Relaxed structures from a DFT study of these cases:
- solid Mo(C8H10)(CO)3 (C8H10 has SMILES Cc1cccc(C)c1); molecular crystal, 2 formula units per primitive cell, hypothetical packing copied from the Cr analogue
- gaseous Mo(C8H10)(CO)3 (C8H10 has SMILES Cc1cccc(C)c1); 2 formula units per primitive cell, hypothetical packing copied from the Cr analogue

They can include metastable forms, forms that only their symmetry keeps from distorting, and reference structures, such as a clean host or a free molecule. Many lattices were held, and may come from another functional.

The crystal (Mo(C8H10)(CO)3), relaxed in rev-vdW-DF2 with the lattice free:
{"group": "P2_1/m", "cell": {"a": 6.124, "b": 12.817, "c": 6.993, "beta": 99.97}, "sites": [["C", "2e", 0.1309, 0.75, 0.7577], ["C", "2e", 0.2099, 0.25, 0.8355], ["C", "2e", 0.2368, 0.75, 0.3466], ["C", "4f", 0.1003, 0.153, 0.7884], ["C", "4f", 0.127, 0.6538, 0.3006], ["C", "4f", 0.2201, 0.0518, 0.839], ["C", "4f", 0.2545, 0.147, 0.3864], ["H", "2e", 0.3835, 0.25, 0.9064], ["H", "2e", 0.41, 0.75, 0.4179], ["H", "4f", 0.1578, 0.5101, 0.7346], ["H", "4f", 0.1957, 0.0262, 0.9844], ["H", "4f", 0.2153, 0.5806, 0.3374], ["H", "4f", 0.3994, 0.0604, 0.8433], ["Mo", "2e", 0.0725, 0.25, 0.4914], ["O", "2e", 0.2613, 0.75, 0.9023], ["O", "4f", 0.3709, 0.0856, 0.3286]]}

A free molecule (11 C, 10 H, 1 Mo and 3 O atoms), relaxed in rev-vdW-DF2:
25
pbc="F F F"
H 2.453 -2.066 1.766
H 2.976 -1.12 0.35
H 2.112 -2.662 0.123
H -0.449 2.791 2.326
H 0.483 3.051 0.831
H -1.298 3.044 0.781
H -2.532 -1.579 0.569
H -0.357 -2.82 0.514
H -2.579 0.898 0.942
H 1.765 0.931 1.071
O 1.937 -1.083 -2.954
O -0.314 2.684 -2.519
O -2.424 -1.084 -3.158
C 1.075 -0.695 -2.263
C -0.319 1.638 -1.994
C -1.637 -0.703 -2.38
C 2.173 -1.759 0.744
C -0.418 2.578 1.245
C -1.596 -1.034 0.696
C -0.367 -1.741 0.667
C -1.627 0.368 0.91
C 0.826 0.381 0.98
C 0.861 -1.028 0.772
C -0.407 1.093 1.017
Mo -0.337 -0.082 -1.036
